Relaxed structures from a DFT study of Zn at the Σ9 (114)[1-10] symmetric tilt grain boundary in bcc Mo

They can include metastable forms and reference structures, such as a clean host or a free molecule. Learned potentials proposed many of the starting structures, and made any amorphous part.

A periodic cell (Mo143Zn), relaxed in r2SCAN with the first 20 atoms held:
144
Lattice="8.9117 0 0 0 9.4523 0 0 0 27.2938" pbc="T T T"
Mo 1.114 3.699 0.082
Mo 5.57 3.699 0.082
Mo 3.342 8.425 0.082
Mo 7.798 8.425 0.082
Mo 1.114 1.07 0.304
Mo 5.57 1.07 0.304
Mo 3.342 5.796 0.304
Mo 7.798 5.796 0.304
Mo 3.342 3.192 1.466
Mo 7.798 3.192 1.466
Mo 1.114 7.918 1.466
Mo 5.57 7.918 1.466
Mo 3.342 0.528 25.355
Mo 7.798 0.528 25.355
Mo 1.114 5.255 25.355
Mo 5.57 5.255 25.355
Mo 3.342 3.078 26.033
Mo 7.798 3.078 26.033
Mo 1.114 7.804 26.033
Mo 5.57 7.804 26.033
Mo 3.343 0.625 2.095
Mo 7.798 0.625 2.095
Mo 1.114 5.349 2.097
Mo 5.571 5.351 2.095
Mo 1.116 2.663 2.868
Mo 5.571 2.663 2.869
Mo 3.342 7.388 2.869
Mo 7.8 7.388 2.87
Mo 1.115 0.063 3.566
Mo 5.571 0.062 3.565
Mo 3.343 4.787 3.566
Mo 7.8 4.787 3.566
Mo 3.342 2.131 4.362
Mo 7.799 2.131 4.361
Mo 1.115 6.857 4.358
Mo 5.57 6.857 4.358
Mo 1.115 4.255 5.067
Mo 5.571 4.255 5.061
Mo 3.342 8.981 5.061
Mo 7.8 8.981 5.061
Mo 1.115 1.625 5.827
Mo 5.571 1.623 5.826
Mo 3.343 6.35 5.829
Mo 7.799 6.35 5.829
Mo 3.343 3.733 6.545
Mo 7.798 3.733 6.544
Mo 1.115 8.461 6.543
Mo 5.571 8.463 6.541
Mo 3.338 1.091 7.342
Mo 7.802 1.092 7.341
Mo 1.114 5.812 7.337
Mo 5.57 5.818 7.334
Mo 5.57 3.206 8.037
Mo 3.34 7.932 8.045
Mo 7.799 7.933 8.045
Mo 1.114 3.2 8.062
Mo 1.113 0.579 8.801
Mo 5.569 0.582 8.801
Mo 3.339 5.3 8.804
Mo 7.799 5.3 8.804
Mo 3.335 2.695 9.527
Mo 7.805 2.696 9.527
Mo 1.114 7.422 9.51
Mo 5.57 7.424 9.505
Mo 3.342 0.033 10.314
Mo 7.798 0.033 10.314
Mo 1.114 4.758 10.316
Mo 5.57 4.767 10.302
Mo 5.571 2.175 10.989
Mo 3.343 6.891 11.012
Mo 7.797 6.891 11.012
Mo 1.114 2.14 11.075
Mo 1.113 8.925 11.733
Mo 5.57 8.922 11.713
Mo 3.342 4.193 11.753
Mo 7.798 4.194 11.751
Mo 3.357 1.64 12.411
Mo 7.783 1.642 12.411
Mo 1.115 6.394 12.394
Mo 5.571 6.39 12.382
Mo 5.57 1.049 13.73
Zn 1.114 1.091 13.735
Mo 3.343 5.774 13.735
Mo 7.798 5.774 13.734
Mo 1.113 3.758 13.831
Mo 5.567 3.684 13.912
Mo 3.251 8.464 13.977
Mo 7.885 8.463 13.975
Mo 3.351 1.538 15.081
Mo 7.789 1.537 15.08
Mo 1.113 6.274 15.115
Mo 5.569 6.303 15.097
Mo 3.347 4.114 15.71
Mo 7.791 4.114 15.709
Mo 1.114 8.844 15.705
Mo 5.569 8.848 15.734
Mo 1.113 2.062 16.421
Mo 5.57 2.082 16.509
Mo 3.341 6.806 16.49
Mo 7.798 6.805 16.49
Mo 1.114 4.672 17.189
Mo 5.569 4.674 17.184
Mo 3.344 9.402 17.195
Mo 7.795 9.402 17.194
Mo 3.337 2.604 17.975
Mo 7.803 2.605 17.975
Mo 1.114 7.32 17.996
Mo 5.57 7.329 17.993
Mo 1.113 0.481 18.682
Mo 5.569 0.483 18.685
Mo 3.338 5.201 18.686
Mo 7.801 5.201 18.685
Mo 1.114 3.099 19.431
Mo 7.799 7.834 19.45
Mo 5.57 3.106 19.451
Mo 3.341 7.834 19.45
Mo 3.338 0.997 20.164
Mo 7.802 0.997 20.164
Mo 1.114 5.716 20.17
Mo 5.57 5.721 20.164
Mo 3.344 3.637 20.959
Mo 7.796 3.637 20.96
Mo 1.115 8.361 20.959
Mo 5.57 8.367 20.96
Mo 1.115 1.524 21.666
Mo 5.57 1.521 21.669
Mo 3.343 6.248 21.669
Mo 7.797 6.249 21.668
Mo 1.114 4.146 22.417
Mo 5.571 4.146 22.422
Mo 3.341 8.873 22.423
Mo 7.8 8.873 22.423
Mo 3.341 2.024 23.143
Mo 7.798 2.024 23.142
Mo 1.114 6.751 23.144
Mo 5.57 6.75 23.143
Mo 3.342 4.683 23.932
Mo 7.8 4.683 23.932
Mo 1.114 9.41 23.931
Mo 5.571 9.409 23.933
Mo 1.115 2.56 24.642
Mo 5.571 2.559 24.643
Mo 3.342 7.285 24.644
Mo 7.8 7.285 24.644

A periodic cell (Mo143Zn), relaxed in r2SCAN with the first 20 atoms held:
144
Lattice="8.9117 0 0 0 9.4523 0 0 0 27.2938" pbc="T T T"
Mo 1.114 3.699 0.082
Mo 5.57 3.699 0.082
Mo 3.342 8.425 0.082
Mo 7.798 8.425 0.082
Mo 1.114 1.07 0.304
Mo 5.57 1.07 0.304
Mo 3.342 5.796 0.304
Mo 7.798 5.796 0.304
Mo 3.342 3.192 1.466
Mo 7.798 3.192 1.466
Mo 1.114 7.918 1.466
Mo 5.57 7.918 1.466
Mo 3.342 0.528 25.355
Mo 7.798 0.528 25.355
Mo 1.114 5.255 25.355
Mo 5.57 5.255 25.355
Mo 3.342 3.078 26.033
Mo 7.798 3.078 26.033
Mo 1.114 7.804 26.033
Mo 5.57 7.804 26.033
Mo 3.342 0.625 2.089
Mo 7.799 0.625 2.089
Mo 1.114 5.35 2.089
Mo 5.57 5.351 2.089
Mo 1.115 2.661 2.863
Mo 5.572 2.66 2.862
Mo 3.343 7.387 2.861
Mo 7.799 7.387 2.861
Mo 1.116 0.06 3.557
Mo 5.571 0.059 3.559
Mo 3.344 4.786 3.558
Mo 7.799 4.786 3.558
Mo 3.343 2.128 4.351
Mo 7.799 2.128 4.351
Mo 1.115 6.855 4.351
Mo 5.571 6.854 4.35
Mo 1.116 4.253 5.05
Mo 5.571 4.252 5.05
Mo 3.344 8.979 5.051
Mo 7.8 8.979 5.051
Mo 1.116 1.62 5.817
Mo 5.572 1.622 5.815
Mo 3.344 6.348 5.814
Mo 7.798 6.348 5.813
Mo 3.343 3.732 6.528
Mo 7.8 3.732 6.528
Mo 1.115 8.457 6.528
Mo 5.571 8.459 6.53
Mo 3.344 1.085 7.323
Mo 7.798 1.086 7.324
Mo 1.115 5.813 7.323
Mo 5.571 5.814 7.324
Mo 1.115 3.197 8.023
Mo 5.57 3.2 8.027
Mo 3.34 7.927 8.027
Mo 7.801 7.927 8.027
Mo 1.115 0.574 8.788
Mo 5.57 0.571 8.782
Mo 3.342 5.298 8.777
Mo 7.799 5.299 8.777
Mo 3.346 2.693 9.497
Mo 7.797 2.693 9.497
Mo 1.115 7.419 9.497
Mo 5.571 7.418 9.502
Mo 3.342 0.03 10.292
Mo 7.8 0.03 10.293
Mo 1.115 4.758 10.281
Mo 5.571 4.759 10.296
Mo 5.572 2.147 10.992
Mo 1.115 2.157 11.008
Mo 3.344 6.885 10.987
Mo 7.8 6.885 10.988
Mo 3.366 4.194 11.693
Mo 7.777 4.194 11.694
Mo 1.116 8.905 11.723
Mo 5.572 8.918 11.715
Mo 3.348 1.633 12.389
Mo 7.797 1.633 12.389
Mo 1.117 6.345 12.377
Mo 5.572 6.371 12.39
Mo 1.117 0.961 13.74
Mo 5.572 1.005 13.73
Zn 1.115 3.732 13.692
Mo 3.344 5.742 13.739
Mo 7.802 5.742 13.739
Mo 5.569 3.632 13.901
Mo 3.329 8.369 13.898
Mo 7.807 8.369 13.9
Mo 3.34 1.552 15.11
Mo 7.801 1.551 15.11
Mo 1.115 6.257 15.13
Mo 5.571 6.289 15.1
Mo 1.113 8.822 15.739
Mo 5.569 8.839 15.746
Mo 3.356 4.121 15.776
Mo 7.784 4.12 15.775
Mo 1.115 2.084 16.494
Mo 5.57 2.061 16.503
Mo 3.342 6.793 16.52
Mo 7.797 6.793 16.519
Mo 1.114 4.67 17.226
Mo 5.57 4.665 17.188
Mo 3.341 9.395 17.198
Mo 7.798 9.394 17.198
Mo 3.346 2.603 18.003
Mo 7.795 2.603 18.003
Mo 1.114 7.328 18.002
Mo 5.57 7.327 17.995
Mo 1.114 0.482 18.695
Mo 5.57 0.476 18.702
Mo 3.34 5.204 18.716
Mo 7.8 5.204 18.715
Mo 1.114 3.098 19.471
Mo 5.571 3.102 19.462
Mo 3.339 7.831 19.467
Mo 7.801 7.831 19.466
Mo 3.343 0.99 20.174
Mo 7.797 0.99 20.174
Mo 1.114 5.719 20.177
Mo 5.57 5.718 20.171
Mo 3.342 3.635 20.974
Mo 7.799 3.635 20.974
Mo 1.115 8.361 20.973
Mo 5.571 8.363 20.97
Mo 1.114 1.52 21.677
Mo 5.57 1.521 21.677
Mo 3.345 6.249 21.682
Mo 7.796 6.249 21.682
Mo 1.115 4.145 22.433
Mo 5.57 4.143 22.432
Mo 3.343 8.872 22.431
Mo 7.798 8.872 22.431
Mo 3.342 2.022 23.148
Mo 7.798 2.023 23.148
Mo 1.114 6.75 23.148
Mo 5.57 6.75 23.147
Mo 3.343 4.683 23.94
Mo 7.798 4.683 23.939
Mo 1.115 9.41 23.939
Mo 5.571 9.408 23.936
Mo 1.115 2.559 24.647
Mo 5.571 2.558 24.649
Mo 7.799 7.285 24.65
Mo 3.343 7.285 24.65

A periodic cell (Mo143Zn), relaxed in r2SCAN with the first 20 atoms held:
144
Lattice="8.9117 0 0 0 9.4523 0 0 0 27.2938" pbc="T T T"
Mo 1.114 3.699 0.082
Mo 5.57 3.699 0.082
Mo 3.342 8.425 0.082
Mo 7.798 8.425 0.082
Mo 1.114 1.07 0.304
Mo 5.57 1.07 0.304
Mo 3.342 5.796 0.304
Mo 7.798 5.796 0.304
Mo 3.342 3.192 1.466
Mo 7.798 3.192 1.466
Mo 1.114 7.918 1.466
Mo 5.57 7.918 1.466
Mo 3.342 0.528 25.355
Mo 7.798 0.528 25.355
Mo 1.114 5.255 25.355
Mo 5.57 5.255 25.355
Mo 3.342 3.078 26.033
Mo 7.798 3.078 26.033
Mo 1.114 7.804 26.033
Mo 5.57 7.804 26.033
Mo 3.344 0.622 2.095
Mo 7.8 0.623 2.093
Mo 1.116 5.347 2.093
Mo 5.571 5.346 2.093
Mo 1.117 2.657 2.866
Mo 5.572 2.658 2.866
Mo 3.345 7.38 2.86
Mo 7.801 7.383 2.863
Mo 1.119 0.054 3.562
Mo 5.572 0.054 3.562
Mo 3.345 4.779 3.571
Mo 7.801 4.78 3.564
Mo 3.345 2.123 4.353
Mo 7.801 2.12 4.354
Mo 1.117 6.846 4.354
Mo 5.573 6.846 4.354
Mo 1.118 4.241 5.055
Mo 5.574 4.241 5.056
Mo 3.346 8.968 5.06
Mo 7.802 8.971 5.053
Mo 1.118 1.613 5.822
Mo 5.574 1.613 5.822
Mo 3.346 6.33 5.818
Mo 7.802 6.338 5.82
Mo 7.802 3.723 6.537
Mo 1.12 8.445 6.535
Mo 5.573 8.446 6.534
Mo 3.346 3.709 6.557
Mo 3.346 1.08 7.315
Mo 7.802 1.076 7.33
Mo 1.123 5.799 7.332
Mo 5.569 5.799 7.332
Mo 1.124 3.188 8.039
Mo 5.569 3.188 8.039
Mo 3.346 7.904 8.035
Mo 7.801 7.913 8.031
Mo 1.113 0.556 8.783
Mo 5.579 0.557 8.783
Mo 3.346 5.273 8.806
Mo 7.802 5.282 8.787
Mo 7.803 2.685 9.49
Mo 1.109 7.394 9.505
Mo 5.585 7.394 9.505
Mo 3.346 2.642 9.579
Mo 3.348 9.409 10.202
Mo 7.803 0.021 10.3
Mo 1.127 4.743 10.309
Mo 5.567 4.742 10.308
Mo 1.092 2.143 11.005
Mo 5.604 2.144 11.005
Mo 3.348 6.853 11.006
Mo 7.803 6.897 10.997
Mo 7.803 4.195 11.708
Mo 1.149 8.926 11.733
Mo 5.545 8.925 11.733
Mo 3.346 4.123 11.777
Zn 3.348 1.422 12.322
Mo 7.804 1.646 12.381
Mo 1.113 6.355 12.378
Mo 5.583 6.353 12.378
Mo 1.122 1.123 13.714
Mo 5.574 1.122 13.713
Mo 3.348 5.766 13.722
Mo 7.804 5.798 13.716
Mo 3.344 8.424 13.875
Mo 7.801 8.454 13.88
Mo 1.059 3.737 14.028
Mo 5.63 3.736 14.031
Mo 3.346 1.636 15.021
Mo 7.801 1.603 15.119
Mo 1.124 6.328 15.108
Mo 5.568 6.328 15.107
Mo 3.345 4.163 15.733
Mo 7.801 4.167 15.747
Mo 1.118 8.902 15.686
Mo 5.572 8.902 15.687
Mo 1.125 2.117 16.502
Mo 5.565 2.118 16.503
Mo 3.345 6.848 16.495
Mo 7.801 6.853 16.492
Mo 1.117 4.72 17.212
Mo 5.572 4.72 17.212
Mo 3.345 9.439 17.164
Mo 7.801 9.437 17.187
Mo 3.345 2.632 17.968
Mo 7.801 2.637 17.995
Mo 1.121 7.371 17.989
Mo 5.569 7.371 17.989
Mo 1.12 0.51 18.681
Mo 5.569 0.51 18.681
Mo 3.344 5.237 18.692
Mo 7.8 5.24 18.696
Mo 1.119 3.135 19.46
Mo 5.571 3.135 19.46
Mo 3.345 7.861 19.452
Mo 7.801 7.863 19.451
Mo 3.345 1.017 20.162
Mo 7.801 1.018 20.166
Mo 1.116 5.75 20.174
Mo 5.572 5.75 20.175
Mo 3.345 3.657 20.958
Mo 7.8 3.659 20.965
Mo 1.117 8.386 20.965
Mo 5.572 8.386 20.965
Mo 1.117 1.54 21.669
Mo 5.572 1.54 21.669
Mo 3.344 6.267 21.671
Mo 7.8 6.269 21.673
Mo 1.116 4.163 22.427
Mo 5.572 4.162 22.427
Mo 3.345 8.888 22.423
Mo 7.8 8.888 22.424
Mo 3.344 2.036 23.143
Mo 7.799 2.035 23.144
Mo 1.116 6.764 23.146
Mo 5.571 6.763 23.146
Mo 3.343 4.691 23.932
Mo 7.8 4.691 23.934
Mo 1.116 9.419 23.934
Mo 5.571 9.419 23.935
Mo 1.116 2.565 24.645
Mo 5.571 2.565 24.644
Mo 3.343 7.29 24.643
Mo 7.799 7.292 24.644

A periodic cell (Mo143Zn), relaxed in r2SCAN with the first 20 atoms held:
144
Lattice="8.9117 0 0 0 9.4523 0 0 0 27.2938" pbc="T T T"
Mo 1.114 3.699 0.082
Mo 5.57 3.699 0.082
Mo 3.342 8.425 0.082
Mo 7.798 8.425 0.082
Mo 1.114 1.07 0.304
Mo 5.57 1.07 0.304
Mo 3.342 5.796 0.304
Mo 7.798 5.796 0.304
Mo 3.342 3.192 1.466
Mo 7.798 3.192 1.466
Mo 1.114 7.918 1.466
Mo 5.57 7.918 1.466
Mo 3.342 0.528 25.355
Mo 7.798 0.528 25.355
Mo 1.114 5.255 25.355
Mo 5.57 5.255 25.355
Mo 3.342 3.078 26.033
Mo 7.798 3.078 26.033
Mo 1.114 7.804 26.033
Mo 5.57 7.804 26.033
Mo 3.342 0.624 2.092
Mo 7.798 0.626 2.088
Mo 1.116 5.354 2.087
Mo 5.568 5.353 2.088
Mo 1.115 2.662 2.862
Mo 5.571 2.662 2.862
Mo 3.343 7.389 2.867
Mo 7.799 7.388 2.87
Mo 1.115 0.064 3.558
Mo 5.571 0.064 3.558
Mo 3.343 4.788 3.558
Mo 7.799 4.788 3.557
Mo 1.115 6.859 4.347
Mo 5.569 6.859 4.346
Mo 3.342 2.132 4.353
Mo 7.799 2.133 4.354
Mo 1.115 4.258 5.048
Mo 5.571 4.259 5.049
Mo 3.342 8.983 5.056
Mo 7.798 8.983 5.05
Mo 1.116 1.628 5.817
Mo 5.569 1.628 5.817
Mo 7.799 6.347 5.834
Mo 3.342 6.352 5.826
Mo 3.342 3.739 6.535
Mo 7.798 3.736 6.527
Mo 1.112 8.466 6.529
Mo 5.572 8.466 6.528
Mo 3.342 1.092 7.325
Mo 7.797 1.089 7.316
Mo 1.108 5.824 7.309
Mo 5.575 5.825 7.309
Mo 1.117 3.211 8.022
Mo 5.566 3.211 8.022
Mo 3.341 7.931 8.034
Mo 7.797 7.937 8.028
Mo 1.114 0.582 8.787
Mo 5.568 0.582 8.787
Mo 3.341 5.307 8.788
Mo 7.797 5.295 8.817
Mo 3.341 2.688 9.503
Mo 7.798 2.688 9.477
Mo 1.115 7.429 9.492
Mo 5.567 7.429 9.493
Mo 7.797 0.044 10.29
Mo 3.341 0.057 10.301
Mo 1.131 4.78 10.255
Mo 5.551 4.78 10.254
Mo 1.086 2.198 11.003
Mo 5.598 2.197 11.002
Mo 3.342 6.905 11.013
Mo 7.797 6.885 11.002
Mo 3.342 4.197 11.685
Zn 7.797 4.153 11.709
Mo 1.113 8.909 11.705
Mo 5.571 8.908 11.706
Mo 7.799 1.575 12.381
Mo 3.343 1.652 12.39
Mo 5.578 6.35 12.361
Mo 1.108 6.351 12.361
Mo 1.109 1.017 13.72
Mo 5.577 1.019 13.72
Mo 3.342 5.742 13.724
Mo 7.8 5.764 13.741
Mo 3.339 8.357 13.918
Mo 1.142 3.646 14.001
Mo 5.535 3.649 14.01
Mo 7.792 8.339 13.996
Mo 3.339 1.535 15.112
Mo 7.796 1.543 15.112
Mo 1.102 6.261 15.102
Mo 5.578 6.26 15.102
Mo 3.339 4.106 15.741
Mo 7.795 4.11 15.742
Mo 1.112 8.83 15.741
Mo 5.567 8.829 15.739
Mo 1.109 2.066 16.508
Mo 5.569 2.066 16.508
Mo 3.34 6.788 16.505
Mo 7.795 6.795 16.521
Mo 1.109 4.668 17.213
Mo 5.57 4.668 17.213
Mo 3.34 9.391 17.203
Mo 7.795 9.389 17.208
Mo 3.34 2.597 17.997
Mo 7.796 2.596 17.995
Mo 1.113 7.32 17.997
Mo 5.567 7.32 17.997
Mo 1.113 0.471 18.699
Mo 5.567 0.471 18.699
Mo 3.34 5.198 18.7
Mo 7.796 5.197 18.7
Mo 1.114 3.098 19.464
Mo 5.568 3.098 19.464
Mo 3.341 7.824 19.465
Mo 7.796 7.827 19.468
Mo 3.341 0.986 20.176
Mo 7.797 0.987 20.178
Mo 1.113 5.714 20.181
Mo 5.568 5.715 20.181
Mo 3.341 3.631 20.972
Mo 7.797 3.632 20.971
Mo 1.114 8.358 20.971
Mo 5.569 8.358 20.97
Mo 1.113 1.518 21.678
Mo 5.569 1.518 21.679
Mo 3.341 6.245 21.677
Mo 7.797 6.245 21.678
Mo 1.114 4.143 22.432
Mo 5.569 4.143 22.431
Mo 3.341 8.869 22.431
Mo 7.798 8.869 22.432
Mo 3.341 2.021 23.148
Mo 7.798 2.022 23.149
Mo 1.113 6.748 23.15
Mo 5.569 6.748 23.15
Mo 3.342 4.681 23.938
Mo 7.798 4.681 23.938
Mo 1.114 9.407 23.937
Mo 5.571 9.406 23.937
Mo 1.115 2.557 24.647
Mo 5.57 2.557 24.648
Mo 3.343 7.283 24.648
Mo 7.798 7.282 24.649

A periodic cell (Mo143Zn), relaxed in r2SCAN with the first 20 atoms held:
144
Lattice="8.9117 0 0 0 9.4523 0 0 0 27.2938" pbc="T T T"
Mo 1.114 3.699 0.082
Mo 5.57 3.699 0.082
Mo 3.342 8.425 0.082
Mo 7.798 8.425 0.082
Mo 1.114 1.07 0.304
Mo 5.57 1.07 0.304
Mo 3.342 5.796 0.304
Mo 7.798 5.796 0.304
Mo 3.342 3.192 1.466
Mo 7.798 3.192 1.466
Mo 1.114 7.918 1.466
Mo 5.57 7.918 1.466
Mo 3.342 0.528 25.355
Mo 7.798 0.528 25.355
Mo 1.114 5.255 25.355
Mo 5.57 5.255 25.355
Mo 3.342 3.078 26.033
Mo 7.798 3.078 26.033
Mo 1.114 7.804 26.033
Mo 5.57 7.804 26.033
Mo 3.342 0.627 2.093
Mo 7.798 0.627 2.092
Mo 1.115 5.352 2.092
Mo 5.57 5.352 2.092
Mo 1.115 2.665 2.866
Mo 5.571 2.665 2.865
Mo 3.343 7.391 2.865
Mo 7.8 7.391 2.865
Mo 1.115 0.065 3.562
Mo 5.571 0.065 3.562
Mo 3.343 4.791 3.561
Mo 7.799 4.791 3.561
Mo 3.343 2.135 4.356
Mo 7.798 2.135 4.356
Mo 1.114 6.861 4.356
Mo 5.57 6.861 4.355
Mo 1.115 4.261 5.057
Mo 5.571 4.261 5.057
Mo 3.343 8.986 5.057
Mo 7.799 8.987 5.057
Mo 1.115 1.631 5.822
Mo 5.57 1.633 5.82
Mo 3.342 6.359 5.822
Mo 7.8 6.359 5.822
Mo 3.341 3.743 6.535
Mo 7.799 3.743 6.535
Mo 1.115 8.47 6.536
Mo 5.57 8.469 6.536
Mo 3.341 1.099 7.33
Mo 7.798 1.099 7.33
Mo 1.114 5.825 7.332
Mo 5.569 5.825 7.329
Mo 1.114 3.213 8.04
Mo 5.57 3.214 8.037
Mo 3.341 7.939 8.037
Mo 7.798 7.939 8.037
Mo 1.113 0.587 8.794
Mo 5.569 0.588 8.789
Mo 3.341 5.314 8.792
Mo 7.797 5.314 8.791
Mo 3.341 2.709 9.509
Mo 7.799 2.709 9.508
Mo 1.114 7.435 9.511
Mo 5.57 7.434 9.508
Mo 3.34 0.049 10.298
Mo 7.799 0.049 10.297
Mo 1.114 4.774 10.303
Mo 5.57 4.776 10.297
Mo 1.114 2.166 11.018
Mo 5.571 2.175 11.007
Mo 3.341 6.901 11.009
Mo 7.799 6.902 11.01
Mo 3.337 4.201 11.717
Mo 7.804 4.201 11.718
Mo 1.114 8.94 11.73
Mo 5.57 8.922 11.71
Mo 3.337 1.653 12.392
Mo 7.806 1.652 12.391
Mo 1.115 6.392 12.402
Mo 5.571 6.373 12.39
Mo 5.571 1.034 13.717
Mo 3.336 5.739 13.74
Mo 7.806 5.739 13.74
Mo 1.116 1.036 13.775
Mo 1.11 3.65 13.881
Mo 5.569 3.652 13.969
Mo 3.366 8.374 13.969
Mo 7.769 8.375 13.971
Mo 3.366 1.51 15.096
Mo 7.772 1.51 15.096
Mo 5.568 6.239 15.118
Mo 1.114 6.274 15.125
Mo 3.302 4.071 15.747
Mo 7.834 4.071 15.748
Mo 5.569 8.823 15.73
Mo 1.113 8.819 15.752
Zn 1.113 2.122 16.446
Mo 5.569 2.054 16.506
Mo 3.345 6.789 16.506
Mo 7.792 6.789 16.505
Mo 1.113 4.707 17.237
Mo 5.568 4.658 17.2
Mo 3.316 9.408 17.201
Mo 7.821 9.407 17.201
Mo 3.362 2.595 18.004
Mo 7.775 2.596 18.004
Mo 1.113 7.313 18.004
Mo 5.569 7.331 17.99
Mo 1.112 0.459 18.721
Mo 5.568 0.464 18.697
Mo 3.347 5.195 18.702
Mo 7.79 5.196 18.702
Mo 1.113 3.079 19.419
Mo 5.569 3.099 19.462
Mo 3.345 7.817 19.462
Mo 7.793 7.817 19.462
Mo 3.346 0.989 20.178
Mo 7.792 0.989 20.177
Mo 1.113 5.72 20.188
Mo 5.569 5.709 20.172
Mo 3.337 3.632 20.971
Mo 7.801 3.632 20.971
Mo 1.113 8.363 20.957
Mo 5.569 8.359 20.967
Mo 1.114 1.521 21.684
Mo 5.569 1.518 21.672
Mo 3.336 6.248 21.674
Mo 7.802 6.248 21.674
Mo 1.114 4.136 22.416
Mo 5.569 4.143 22.424
Mo 3.34 8.87 22.426
Mo 7.8 8.869 22.426
Mo 3.34 2.023 23.146
Mo 7.799 2.022 23.145
Mo 5.569 6.747 23.146
Mo 1.114 6.744 23.156
Mo 3.343 4.679 23.939
Mo 7.798 4.678 23.939
Mo 1.114 9.405 23.929
Mo 5.57 9.407 23.935
Mo 1.115 2.557 24.65
Mo 5.571 2.554 24.65
Mo 3.343 7.283 24.646
Mo 7.798 7.283 24.646

A periodic cell (Mo143Zn), relaxed in r2SCAN with the first 20 atoms held:
144
Lattice="8.9117 0 0 0 9.4523 0 0 0 27.2938" pbc="T T T"
Mo 1.114 3.699 0.082
Mo 5.57 3.699 0.082
Mo 3.342 8.425 0.082
Mo 7.798 8.425 0.082
Mo 1.114 1.07 0.304
Mo 5.57 1.07 0.304
Mo 3.342 5.796 0.304
Mo 7.798 5.796 0.304
Mo 3.342 3.192 1.466
Mo 7.798 3.192 1.466
Mo 1.114 7.918 1.466
Mo 5.57 7.918 1.466
Mo 3.342 0.528 25.355
Mo 7.798 0.528 25.355
Mo 1.114 5.255 25.355
Mo 5.57 5.255 25.355
Mo 3.342 3.078 26.033
Mo 7.798 3.078 26.033
Mo 1.114 7.804 26.033
Mo 5.57 7.804 26.033
Mo 3.343 0.621 2.092
Mo 7.798 0.621 2.092
Mo 1.114 5.348 2.092
Mo 5.571 5.347 2.092
Mo 1.116 2.656 2.864
Mo 5.571 2.656 2.865
Mo 3.343 7.383 2.865
Mo 7.799 7.382 2.866
Mo 1.115 0.054 3.562
Mo 5.571 0.054 3.562
Mo 3.344 4.78 3.562
Mo 7.8 4.78 3.562
Mo 3.343 2.122 4.353
Mo 7.798 2.122 4.353
Mo 1.116 6.849 4.354
Mo 5.571 6.848 4.352
Mo 1.115 4.245 5.054
Mo 5.571 4.245 5.054
Mo 3.344 8.97 5.056
Mo 7.8 8.97 5.055
Mo 1.115 1.612 5.819
Mo 5.572 1.611 5.82
Mo 3.342 6.338 5.821
Mo 7.8 6.337 5.821
Mo 3.344 3.722 6.533
Mo 7.799 3.722 6.533
Mo 1.115 8.447 6.534
Mo 5.571 8.447 6.534
Mo 3.342 1.075 7.326
Mo 7.8 1.075 7.326
Mo 1.115 5.803 7.325
Mo 5.571 5.802 7.325
Mo 1.115 3.19 8.033
Mo 5.57 3.189 8.031
Mo 3.344 7.913 8.038
Mo 7.797 7.913 8.037
Mo 1.114 0.555 8.793
Mo 5.57 0.558 8.792
Mo 3.344 5.285 8.795
Mo 7.796 5.285 8.795
Mo 3.342 2.677 9.503
Mo 7.799 2.677 9.503
Mo 1.115 7.401 9.51
Mo 5.571 7.402 9.508
Mo 3.344 0.013 10.294
Mo 7.797 0.014 10.294
Mo 1.115 4.742 10.292
Mo 5.571 4.748 10.294
Mo 1.115 2.132 10.988
Mo 5.571 2.145 10.992
Mo 3.343 6.869 11.008
Mo 7.799 6.869 11.008
Mo 3.34 4.168 11.729
Mo 7.802 4.168 11.729
Mo 1.115 8.902 11.739
Mo 5.571 8.895 11.731
Mo 3.353 1.615 12.382
Mo 7.791 1.614 12.381
Mo 1.115 6.336 12.407
Mo 5.572 6.339 12.39
Mo 1.114 3.661 13.541
Mo 1.117 1.038 13.735
Mo 5.573 1.019 13.744
Mo 3.339 5.741 13.759
Mo 7.806 5.742 13.759
Mo 3.319 8.373 13.816
Mo 7.815 8.373 13.823
Mo 5.568 3.653 13.921
Mo 3.341 1.579 15.111
Mo 7.801 1.58 15.11
Mo 1.114 6.316 15.116
Mo 5.57 6.299 15.113
Mo 1.114 8.841 15.735
Mo 5.57 8.833 15.749
Mo 3.353 4.123 15.757
Mo 7.787 4.124 15.757
Mo 1.113 2.081 16.478
Mo 5.57 2.087 16.499
Mo 3.316 6.787 16.521
Mo 7.823 6.787 16.522
Mo 5.569 4.683 17.195
Mo 3.344 9.415 17.192
Mo 7.794 9.416 17.191
Zn 1.114 4.698 17.288
Mo 3.312 2.642 17.988
Mo 7.828 2.642 17.988
Mo 1.114 7.366 18.002
Mo 5.57 7.359 17.993
Mo 1.113 0.494 18.7
Mo 5.57 0.51 18.69
Mo 3.375 5.228 18.733
Mo 7.764 5.229 18.732
Mo 1.114 3.097 19.492
Mo 5.57 3.107 19.461
Mo 3.348 7.845 19.463
Mo 7.791 7.846 19.463
Mo 1.114 5.721 20.146
Mo 3.343 1 20.168
Mo 7.796 1 20.168
Mo 5.571 5.733 20.174
Mo 3.348 3.647 20.973
Mo 7.793 3.647 20.973
Mo 1.114 8.376 20.967
Mo 5.57 8.372 20.969
Mo 1.114 1.53 21.675
Mo 5.57 1.531 21.675
Mo 3.339 6.263 21.685
Mo 7.802 6.263 21.685
Mo 1.114 4.154 22.433
Mo 5.57 4.155 22.426
Mo 3.337 8.882 22.427
Mo 7.802 8.882 22.427
Mo 3.342 2.03 23.145
Mo 7.797 2.03 23.145
Mo 1.115 6.752 23.137
Mo 5.57 6.757 23.141
Mo 3.342 4.688 23.938
Mo 7.799 4.688 23.938
Mo 1.115 9.411 23.938
Mo 5.57 9.413 23.936
Mo 1.115 2.56 24.643
Mo 5.571 2.561 24.646
Mo 3.343 7.287 24.654
Mo 7.798 7.287 24.655
